Relaxed structures from a DFT study of the asymmetric 38.8° grain boundary (-8 -11 10)/(16 -5 -2) (Σ95) in CsCl-type RuAl

They can include metastable forms and reference structures, such as a clean host or a free molecule. Learned potentials proposed many of the starting structures, and made any amorphous part.

A form of the boundary (170 Al and 170 Ru atoms), relaxed in r2SCAN:
340
Lattice="11.1615 0 0.01 -2.3917 13.4591 0.009 3.5137 -2.3015 30.6901" pbc="T T T"
Ru 0.8 7.417 0.066
Al 9.567 1.384 0.207
Ru 4.779 8.8 0.291
Al 2.391 2.74 0.404
Ru 8.759 10.154 0.479
Al 6.377 4.102 0.562
Ru 1.601 11.528 0.64
Al -0.798 5.477 0.694
Ru 5.588 12.891 0.745
Al 3.202 6.849 0.82
Ru 0.801 0.789 0.953
Ru 4.789 2.159 1.135
Al 7.168 8.184 1.104
Al 0.002 9.587 1.187
Ru 8.764 3.554 1.364
Ru 1.591 4.938 1.473
Al 3.973 10.972 1.467
Al 7.977 12.36 1.637
Ru 5.582 6.272 1.732
Al 3.205 0.233 1.81
Al 7.183 1.61 1.882
Ru 9.554 7.646 1.854
Al 0.02 2.979 2.049
Ru 2.398 9.018 2.006
Ru 6.389 10.389 2.133
Al 3.989 4.321 2.236
Ru -0.807 11.742 2.378
Al 7.947 5.699 2.566
Ru 3.223 13.148 2.64
Al 0.787 7.071 2.657
Ru 9.567 1.076 2.806
Al 4.788 8.487 2.847
Ru 2.39 2.416 2.946
Al 8.75 9.825 3.057
Ru 6.379 3.741 3.156
Ru 10.35 5.13 3.245
Al 1.623 11.181 3.16
Al 5.628 12.548 3.202
Ru 3.211 6.519 3.359
Al 0.818 0.444 3.502
Al 4.774 1.815 3.702
Ru 7.164 7.851 3.711
Ru -0.023 9.265 3.723
Al 8.733 3.27 3.986
Al 1.58 4.601 4.028
Ru 3.981 10.658 4.196
Al 5.599 5.996 4.33
Ru 7.951 12.03 4.276
Ru 3.201 -0.169 4.381
Al 9.549 7.301 4.365
Ru 7.263 1.233 4.468
Al 2.371 8.649 4.484
Al 6.443 10.047 4.498
Ru 11.139 2.631 4.583
Ru 3.987 4.039 4.789
Al -0.834 11.366 4.937
Ru 7.907 5.388 5.273
Ru 0.77 6.696 5.27
Al 3.084 12.936 5.311
Al 2.507 2.022 5.427
Al 9.607 0.721 5.534
Ru 4.78 8.285 5.536
Al 6.349 3.372 5.638
Al 10.27 4.829 5.686
Ru 1.618 10.872 5.737
Ru 5.455 12.239 5.718
Al 3.193 6.3 5.754
Ru 8.705 9.414 5.764
Ru 0.896 0.166 6.094
Al 0.114 8.89 6.079
Al 7.136 7.438 6.552
Al 11.416 2.397 6.914
Ru 9.005 2.906 6.863
Al 6.192 9.981 6.947
Al 8.345 11.625 6.901
Al 3.069 -0.421 6.982
Ru 6.994 1.025 6.961
Ru 5.318 5.544 6.971
Ru 9.714 7.053 6.956
Ru 2.417 8.442 7.037
Al 3.064 4.044 7.077
Ru 3.834 10.581 7.246
Ru 0.595 4.707 7.614
Al 4.698 1.701 7.794
Ru 6.165 12.4 8.012
Ru 10.688 0.412 8.248
Al 6.904 3.506 8.211
Ru 2.934 6.308 8.244
Ru 5.194 8.06 8.201
Al 9.946 9.354 8.156
Ru 2.211 2.068 8.321
Al 1.454 10.859 8.28
Al 9.308 5.041 8.398
Al 0.519 6.994 8.711
Ru 7.696 9.865 8.744
Al 3.693 12.792 8.655
Ru -0.991 11.733 8.817
Ru 4.581 4.016 8.988
Al 8.465 1.234 9.075
Ru 6.934 5.889 9.083
Ru 3.758 -0.142 9.389
Al 10.906 2.822 9.39
Al 3.03 8.74 9.375
Al 5.319 10.415 9.548
Ru 9.289 7.414 9.565
Al 2.109 4.404 9.718
Ru 6.119 1.664 9.811
Ru 0.572 9.217 9.919
Al 7.812 12.092 9.991
Ru 8.53 3.44 10.12
Al 4.632 6.342 10.109
Al 1.339 0.44 10.195
Ru 2.963 11.017 10.302
Ru 10.925 5.145 10.448
Al 6.913 8.076 10.373
Al 3.72 2.149 10.579
Ru 7.745 -0.72 10.667
Ru 2.159 6.827 10.804
Al 9.348 9.813 10.751
Al 6.185 3.996 10.948
Ru 10.126 1.026 11.028
Al 0.551 11.533 11.046
Ru 4.584 8.628 11.246
Al 8.538 5.697 11.295
Ru 1.361 2.721 11.365
Al 5.354 -0.153 11.472
Al 10.929 7.431 11.614
Ru 6.943 10.346 11.568
Ru 3.76 4.497 11.715
Al 7.743 1.594 11.822
Ru 9.379 12.111 11.912
Al 2.167 9.178 11.989
Ru 6.174 6.27 12.08
Ru 2.952 0.378 12.25
Al 10.145 3.345 12.158
Ru 8.55 8.008 12.415
Al 4.555 10.952 12.352
Al 1.36 5.056 12.502
Ru 5.353 2.154 12.61
Al 9.349 -0.783 12.695
Ru -0.219 9.75 12.762
Al 3.759 6.806 12.87
Ru 7.757 3.895 12.964
Al 11.729 0.958 13.056
Ru 2.162 11.493 13.124
Ru 10.148 5.645 13.307
Al 6.174 8.561 13.259
Al 2.963 2.704 13.39
Ru 6.96 -0.209 13.496
Al 8.556 10.312 13.58
Ru 1.372 7.381 13.651
Ru 9.346 1.536 13.848
Al 5.359 4.464 13.751
Al -0.211 12.051 13.948
Ru 3.764 9.128 14.017
Al 7.758 6.212 14.109
Ru 11.735 3.276 14.195
Al 4.558 0.345 14.275
Al 10.148 7.96 14.448
Ru 6.156 10.884 14.379
Ru 2.958 5.015 14.55
Al 6.949 2.104 14.639
Ru 10.938 -0.835 14.718
Al 1.368 9.702 14.806
Ru 5.356 6.766 14.905
Al 9.349 3.852 14.996
Ru 2.17 0.92 15.079
Al 3.753 11.442 15.158
Al 0.575 5.591 15.344
Ru 7.761 8.52 15.263
Ru 4.55 2.663 15.426
Al 8.558 -0.259 15.531
Ru 10.141 10.263 15.61
Al 2.962 7.331 15.692
Ru 6.955 4.417 15.784
Al 10.943 1.481 15.883
Ru 1.373 12.018 15.971
Ru 9.353 6.168 16.139
Al 5.362 9.078 16.05
Al 2.163 3.222 16.24
Ru 6.155 0.299 16.31
Al 7.753 10.838 16.413
Ru 0.576 7.907 16.494
Al 4.553 4.97 16.58
Al 12.522 -0.868 16.741
Ru 8.547 2.055 16.671
Ru 2.965 9.646 16.841
Al 6.952 6.719 16.938
Ru 10.939 3.802 17.038
Al 3.755 0.871 17.109
Ru 5.351 11.392 17.193
Al 9.348 8.479 17.299
Al 6.137 2.622 17.43
Ru 2.163 5.538 17.381
Ru 10.149 -0.31 17.565
Al 0.582 10.225 17.633
Ru 4.554 7.288 17.725
Al 8.552 4.377 17.819
Ru 12.53 1.433 17.926
Al 2.962 11.966 17.994
Ru 6.958 9.029 18.079
Al 10.951 6.127 18.187
Al 7.756 0.231 18.336
Ru 3.761 3.175 18.274
Ru 9.359 10.805 18.439
Al 2.166 7.838 18.531
Ru 6.137 4.913 18.609
Al 10.144 2.005 18.699
Ru 2.932 -0.928 18.776
Al 4.568 9.589 18.866
Ru 8.551 6.686 18.973
Ru 5.368 0.837 19.121
Al 1.382 3.752 19.075
Al 6.957 11.336 19.217
Ru 10.95 8.462 19.323
Ru 7.727 2.555 19.443
Al 3.773 5.486 19.394
Al 11.76 -0.35 19.642
Al 6.126 7.187 19.741
Ru 2.185 10.157 19.661
Al 2.963 1.37 19.938
Ru 10.152 4.356 19.885
Ru 4.566 11.903 20.022
Al 8.591 9.034 20.11
Ru 1.386 6.038 20.241
Al 5.398 3.107 20.316
Ru 9.348 0.166 20.386
Al 10.972 10.743 20.494
Al 7.679 4.841 20.579
Ru 3.781 7.743 20.569
Al 4.499 -0.909 20.697
Ru 11.739 1.966 20.77
Ru 6.192 9.519 20.878
Al 10.202 6.779 20.971
Al 6.991 0.768 21.141
Ru 3.022 3.769 21.124
Al 9.281 2.443 21.314
Al 1.405 8.36 21.299
Ru 8.552 11.325 21.3
Ru 5.377 5.294 21.606
Al 3.846 9.949 21.613
Ru 7.73 7.166 21.7
Ru 13.302 -0.55 21.871
Ru 4.615 1.318 21.944
Al 8.618 -1.609 22.033
Al 11.792 4.189 21.978
Al 3.003 6.142 22.291
Al 10.857 0.324 22.409
Ru 9.377 4.875 22.445
Ru 10.1 9.115 22.368
Ru 1.623 10.771 22.441
Al 2.365 1.829 22.533
Ru 7.117 3.123 22.488
Al 5.407 7.677 22.478
Ru 6.146 -1.217 22.677
Al 7.613 9.482 22.895
Ru 11.716 6.476 23.075
Ru 8.477 0.602 23.442
Al 9.247 7.139 23.611
Al 6.119 1.202 23.741
Ru 9.894 2.741 23.652
Ru 2.597 4.13 23.733
Ru 6.993 5.639 23.717
Ru 5.317 10.158 23.728
Al 9.242 11.604 23.707
Al 3.966 -0.442 23.788
Ru 3.305 8.277 23.826
Al 0.895 8.786 23.775
Al 5.175 3.745 24.137
Al 12.197 2.293 24.61
Ru 11.414 11.017 24.594
Ru 3.606 1.769 24.925
Al 9.118 4.883 24.935
Ru 6.856 -1.056 24.97
Ru 10.693 0.311 24.952
Al 2.041 6.354 25.003
Al 5.962 7.811 25.051
Ru 7.531 2.898 25.153
Al 2.704 10.462 25.155
Al 9.804 9.161 25.261
Al 9.227 -1.753 25.378
Ru 11.541 4.487 25.419
Ru 4.404 5.795 25.416
Al 13.145 -0.184 25.752
Ru 8.324 7.143 25.9
Ru 1.172 8.552 26.106
Al 5.868 1.136 26.191
Al 9.94 2.534 26.205
Ru 5.048 9.95 26.221
Al 2.762 3.881 26.324
Ru 9.11 11.352 26.308
Ru 4.36 -0.848 26.412
Al 6.712 5.187 26.359
Ru 8.33 0.525 26.492
Al 10.731 6.582 26.66
Al 3.578 7.912 26.703
Ru 12.334 1.918 26.966
Ru 5.147 3.332 26.978
Al 7.537 9.368 26.986
Al 11.493 10.739 27.187
Ru 9.1 4.664 27.33
Ru 1.961 6.053 27.444
Al 6.683 -1.365 27.487
Al 10.688 0.002 27.528
Ru 5.932 7.442 27.533
Al 3.561 1.357 27.632
Ru 9.921 8.767 27.743
Al 7.523 2.695 27.842
Ru 2.744 10.107 27.883
Ru 9.088 -1.965 28.049
Al 11.524 4.112 28.032
Al 4.364 5.484 28.123
Ru 13.118 -0.559 28.311
Al 8.322 6.862 28.453
Ru 5.922 0.794 28.556
Al 12.291 8.203 28.64
Ru 9.913 2.165 28.683
Ru 2.757 3.537 28.835
Al 5.128 9.573 28.807
Al 9.105 10.95 28.879
Ru 6.729 4.911 28.957
Al 4.334 -1.177 29.052
Al 8.338 0.211 29.222
Ru 10.72 6.245 29.215
Ru 3.547 7.629 29.325
Al 12.309 1.596 29.502
Al 5.143 2.999 29.585
Ru 7.522 9.024 29.553
Ru 11.51 10.394 29.735
Ru 6.723 -1.708 29.944
Al 9.109 4.334 29.869
Ru 10.71 -0.345 30.049
Al 13.109 5.706 29.995
Al 5.934 7.081 30.127
Ru 3.552 1.029 30.21
Al 9.92 8.442 30.285
Ru 7.532 2.383 30.398
Al 2.744 9.798 30.482
Ru 11.51 3.766 30.623
Al 9.094 -2.302 30.69

A form of the boundary (186 Al and 186 Ru atoms), relaxed in r2SCAN:
372
Lattice="11.1615 0 0.0008 -2.3917 13.4591 0.0028 -3.0558 -6.0566 33.6069" pbc="T T T"
Ru 4.385 6.73 0
Al 1.991 0.69 0.074
Ru 8.368 8.103 0.189
Al 5.973 2.061 0.267
Al 9.963 3.434 0.439
Ru 1.202 9.467 0.374
Ru 5.184 10.833 0.536
Al 2.784 4.8 0.625
Ru -1.99 12.205 0.711
Al 6.776 6.165 0.784
Ru 4.384 0.119 0.872
Al -0.395 7.53 0.944
Ru 8.371 1.492 1.025
Ru 1.198 2.851 1.226
Al 3.592 8.899 1.173
Ru 5.172 4.24 1.402
Al 7.576 10.267 1.352
Al 0.406 11.636 1.532
Ru 9.165 5.604 1.601
Al 4.391 13.012 1.689
Al 10.755 0.919 1.849
Ru 1.998 6.983 1.781
Ru 5.978 8.336 1.944
Al 3.585 2.296 2.033
Ru -1.186 9.703 2.112
Al 7.57 3.663 2.171
Ru 2.802 11.079 2.284
Al 0.407 5.031 2.351
Ru 6.778 12.431 2.479
Ru 1.988 0.353 2.63
Al 4.377 6.404 2.59
Al 8.366 7.78 2.748
Ru 5.975 1.73 2.814
Ru 9.971 3.101 2.986
Al 1.204 9.152 2.966
Al 5.191 10.501 3.117
Ru 2.778 4.467 3.193
Ru 6.776 5.837 3.34
Al -1.989 11.857 3.285
Al 4.384 -0.211 3.431
Al 8.379 1.153 3.548
Ru -0.395 7.198 3.486
Al 1.197 2.5 3.82
Ru 3.597 8.58 3.755
Ru 7.574 9.931 3.932
Al 5.163 3.91 3.971
Ru 0.398 11.332 4.093
Al 9.155 5.257 4.199
Ru 4.396 12.676 4.249
Ru -0.394 0.562 4.398
Al 1.998 6.659 4.365
Al 5.97 8.01 4.508
Ru 3.58 1.944 4.59
Al -1.169 9.368 4.649
Ru 7.574 3.313 4.702
Al 2.806 10.753 4.806
Ru 0.401 4.688 4.888
Al 6.78 12.059 5.064
Al 1.977 0.026 5.211
Ru 4.365 6.091 5.178
Ru 8.351 7.445 5.309
Al 5.955 1.395 5.398
Al 9.977 2.769 5.536
Ru 1.229 8.831 5.567
Al 2.762 4.14 5.771
Ru 5.185 10.162 5.78
Al 6.794 5.459 5.853
Al -0.43 6.851 5.914
Ru -1.995 11.519 5.902
Ru 4.377 -0.521 6.013
Ru 8.401 0.801 6.067
Ru 1.175 2.137 6.432
Al 3.574 8.255 6.379
Ru 5.13 3.576 6.523
Al 7.579 9.575 6.511
Al 0.363 11.007 6.646
Al 6.831 -1.07 6.81
Al -0.417 0.22 6.883
Ru 9.187 4.841 6.904
Ru 1.897 6.384 7.037
Al 3.54 1.677 7.109
Al 7.498 2.943 7.082
Ru 5.939 7.629 7.151
Ru -1.093 9.009 7.236
Al 0.465 4.344 7.284
Ru 2.78 10.547 7.336
Al 4.27 5.67 7.689
Al 8.452 7.078 7.743
Ru 6.831 11.75 7.874
Ru 5.938 1.022 8.121
Ru -0.862 2.283 8.27
Al 1.276 8.657 8.298
Al -1.886 11.057 8.339
Al 3.897 -0.73 8.443
Al 8.332 0.651 8.39
Ru 6.719 5.24 8.433
Ru -0.333 6.637 8.442
Ru 5.258 9.694 8.415
Ru 2.661 3.839 8.481
Ru 1.288 -0.047 8.761
Al 5.31 3.268 8.972
Ru 7.975 3.026 9.43
Ru 6.787 7.583 9.537
Al -0.453 4.396 9.646
Al 2.913 10.291 9.644
Ru 3.623 1.519 9.659
Al 2.087 6.111 9.706
Ru -2.032 8.807 9.665
Ru 0.376 10.779 9.663
Al 7.538 -1.434 9.759
Al -0.934 0.296 10.008
Al 1.175 2.177 10.167
Al 4.35 7.994 10.241
Ru 8.472 5.292 10.276
Ru 5.266 -0.779 10.468
Al 6.89 9.925 10.473
Ru 7.529 0.97 10.738
Ru -0.331 6.797 10.756
Al 3.554 3.839 10.876
Ru 1.982 8.434 10.944
Al -1.874 11.459 10.926
Al 5.988 5.589 11.037
Al 2.82 -0.37 11.129
Ru -1.204 2.649 11.128
Ru 4.498 10.259 11.401
Ru 1.234 4.424 11.48
Ru 9.24 -1.368 11.636
Al 5.212 1.511 11.633
Al -2.738 7.411 11.637
Al -0.36 9.159 11.726
Ru 3.633 6.162 11.828
Ru 0.508 0.346 11.957
Al 7.638 3.278 12.013
Al 2.035 10.81 12.1
Ru 6.016 7.941 12.173
Ru 2.809 2.002 12.365
Al -1.12 4.953 12.398
Al 6.833 -0.881 12.527
Ru -2.737 9.707 12.534
Ru 5.249 3.816 12.74
Al 1.301 6.696 12.731
Al 9.237 0.883 12.829
Ru 2.082 -2.053 12.872
Al 3.617 8.46 13.021
Ru 7.618 5.544 13.069
Ru 4.429 -0.325 13.25
Al 0.458 2.628 13.179
Al 6.074 10.239 13.383
Al 2.843 4.343 13.539
Ru -1.096 7.309 13.491
Ru 6.839 1.447 13.609
Al -0.312 -1.458 13.684
Ru 1.247 9.048 13.796
Al 5.251 6.141 13.873
Ru -1.926 3.172 13.995
Al 2.052 0.244 14.062
Al 7.63 7.878 14.243
Ru 3.649 10.782 14.161
Al 4.438 1.992 14.402
Ru 0.473 4.923 14.367
Ru 8.451 -0.917 14.504
Al -1.134 9.627 14.579
Ru 2.874 6.67 14.719
Ru -0.33 0.821 14.842
Al 6.851 3.757 14.788
Al 3.658 -2.107 14.946
Ru 5.244 8.434 15.036
Al -1.933 5.5 15.128
Ru 2.054 2.567 15.211
Al 6.041 -0.352 15.286
Ru -3.51 10.186 15.388
Al 0.485 7.248 15.506
Ru 4.452 4.328 15.557
Ru 1.269 -1.544 15.732
Al 8.437 1.383 15.66
Al 2.851 8.992 15.834
Ru 6.846 6.076 15.912
Al -0.33 3.126 16.025
Ru 3.648 0.208 16.084
Al 7.646 -2.717 16.181
Ru -1.919 7.819 16.277
Ru 6.046 1.958 16.442
Al 2.065 4.875 16.387
Al -1.123 -0.971 16.54
Ru 0.461 9.562 16.629
Al 4.469 6.638 16.731
Ru -2.722 3.705 16.804
Al 1.247 0.772 16.878
Ru 5.256 -2.152 16.979
Al 6.839 8.38 17.069
Al 3.651 2.535 17.222
Ru -0.33 5.452 17.166
Ru 7.636 -0.409 17.332
Al -1.93 10.127 17.427
Ru 2.069 7.202 17.525
Al 6.047 4.284 17.584
Ru -1.13 1.334 17.697
Al 2.866 -1.582 17.775
Al -2.721 6.027 17.949
Ru 4.448 8.954 17.876
Al 5.231 0.162 18.102
Ru 1.265 3.082 18.052
Ru 9.226 -2.776 18.221
Al -0.325 7.762 18.323
Ru 3.662 4.843 18.397
Al 7.65 1.91 18.48
Ru 0.472 -1.025 18.572
Al 2.058 9.517 18.662
Al -1.134 3.653 18.821
Ru 6.047 6.589 18.766
Ru 2.842 0.74 18.889
Al 6.851 -2.217 19.03
Ru -2.735 8.327 19.104
Ru 5.243 2.487 19.242
Al 1.279 5.418 19.206
Ru 2.068 -3.372 19.447
Al -1.913 -0.468 19.365
Al 3.664 7.166 19.547
Ru 7.643 4.237 19.614
Al 0.465 1.269 19.735
Ru 4.47 -1.638 19.812
Al 6.029 8.868 19.925
Ru -1.123 5.963 19.999
Ru 6.812 0.101 20.117
Al 2.874 3.067 20.07
Al -0.357 -2.829 20.226
Al 5.259 4.782 20.43
Ru 1.287 7.735 20.359
Ru -1.902 1.866 20.54
Al 2.1 -1.05 20.587
Ru 3.634 9.463 20.736
Al -3.521 6.527 20.78
Al 4.416 0.714 20.877
Ru 0.468 3.594 20.868
Ru 8.454 -2.297 21.075
Al -1.116 8.291 21.082
Al 6.837 2.457 21.21
Ru 2.907 5.408 21.243
Ru -0.299 -0.531 21.435
Al 3.682 -3.4 21.509
Al -1.921 4.132 21.596
Ru 5.208 7.064 21.651
Ru 2.084 1.248 21.781
Al 6.077 -1.749 21.883
Al 8.454 -0.001 21.971
Al 0.504 5.899 21.976
Ru -3.524 8.778 21.973
Ru 4.483 2.986 22.128
Ru 1.219 -2.849 22.207
Ru 6.921 4.761 22.48
Al 2.896 7.78 22.48
Al -0.272 1.821 22.572
Al 7.591 -4.049 22.682
Ru 3.735 -1.024 22.664
Al 2.162 3.571 22.732
Ru 6.048 0.613 22.852
Ru -1.813 6.44 22.87
Al -1.174 -2.515 23.136
Ru 0.45 8.188 23.141
Ru -2.755 2.118 23.333
Al 1.366 -0.584 23.367
Al 4.541 5.233 23.442
Al 6.651 7.114 23.601
Al -1.822 8.844 23.85
Ru 5.341 -3.369 23.945
Ru 7.748 -1.397 23.944
Al 3.629 1.299 23.902
Ru 2.094 5.891 23.95
Al 2.804 -2.882 23.965
Al 6.17 3.014 23.962
Ru -1.071 -0.173 24.071
Ru -2.259 4.384 24.179
Al 0.407 4.142 24.637
Ru 4.429 7.457 24.848
Ru 3.055 3.571 25.127
Ru 0.458 -2.284 25.194
Ru 6.05 0.773 25.166
Ru -1.002 2.17 25.176
Al -2.615 6.759 25.218
Al 1.82 8.14 25.166
Al 7.603 -3.647 25.269
Al 4.441 -1.247 25.31
Ru 6.579 5.127 25.339
Ru -0.221 6.388 25.487
Ru -1.114 -4.34 25.734
Al -2.736 0.332 25.866
Al 1.447 1.74 25.919
Ru 2.937 -3.137 26.272
Al 5.251 3.066 26.324
Ru 6.81 -1.599 26.373
Ru -0.223 -0.219 26.458
Al -1.781 4.467 26.527
Al 2.176 5.733 26.5
Ru 3.819 1.026 26.571
Ru -3.47 2.569 26.705
Al 6.133 7.19 26.725
Al -1.114 8.48 26.798
Al 5.353 -3.597 26.962
Al -1.862 -2.165 27.098
Ru 0.586 3.834 27.086
Al 2.143 -0.845 27.229
Ru 4.541 5.273 27.177
Ru -2.684 6.609 27.541
Ru 1.339 7.931 27.595
Ru 7.712 -4.109 27.706
Al 6.147 0.559 27.695
Ru 0.531 -2.752 27.828
Al -1.077 1.95 27.756
Al 2.954 3.27 27.838
Ru 4.488 -1.421 28.042
Al -4.261 4.641 28.072
Al -0.239 6.015 28.21
Ru -2.635 -0.035 28.3
Ru 1.351 1.319 28.43
Al 3.74 7.384 28.398
Al -1.063 -4.649 28.544
Ru 5.316 2.722 28.72
Al 2.911 -3.343 28.803
Ru -1.857 4.097 28.906
Al 6.885 -1.958 28.96
Ru 2.136 5.466 29.019
Al -0.253 -0.6 29.101
Al 3.719 0.751 29.243
Ru 6.11 6.848 29.21
Ru 1.32 -5.266 29.359
Al -3.438 2.153 29.409
Ru 5.318 -3.922 29.515
Al 0.554 3.5 29.638
Ru -1.857 -2.521 29.677
Al 4.519 4.91 29.789
Ru 2.12 -1.17 29.854
Ru 6.111 0.212 30.123
Al -2.662 6.257 30.061
Al 1.332 7.621 30.178
Al 7.705 -4.447 30.323
Ru -1.06 1.573 30.268
Ru 2.939 2.943 30.416
Al 0.526 -3.091 30.492
Al 4.512 -1.742 30.643
Ru -4.255 4.308 30.622
Ru -0.258 5.68 30.794
Al -2.649 -0.37 30.86
Al 1.34 1.006 31.018
Ru 3.728 7.057 30.978
Ru -1.062 -5.021 31.129
Ru 2.915 -3.669 31.324
Al 5.31 2.379 31.258
Al -1.854 3.747 31.438
Ru 6.902 -2.293 31.497
Al 2.132 5.114 31.575
Ru -0.262 -0.926 31.664
Ru 3.718 0.427 31.827
Al -5.039 6.491 31.76
Al 1.326 -5.602 31.919
Ru -3.448 1.806 32.007
Al 5.311 -4.226 32.077
Ru 0.545 3.17 32.207
Al -1.86 -2.857 32.256
Al 2.124 -1.489 32.436
Ru 4.519 4.559 32.383
Ru -2.654 5.918 32.583
Al 6.111 -0.12 32.664
Ru 1.332 7.291 32.737
Al -1.059 1.245 32.825
Ru 7.707 -4.795 32.898
Al 2.933 2.61 32.983
Ru 0.533 -3.423 33.073
Ru 4.514 -2.057 33.234
Al -4.246 3.976 33.169
Al -0.256 5.349 33.342
Ru -2.651 -0.693 33.419
Al 3.726 6.72 33.535
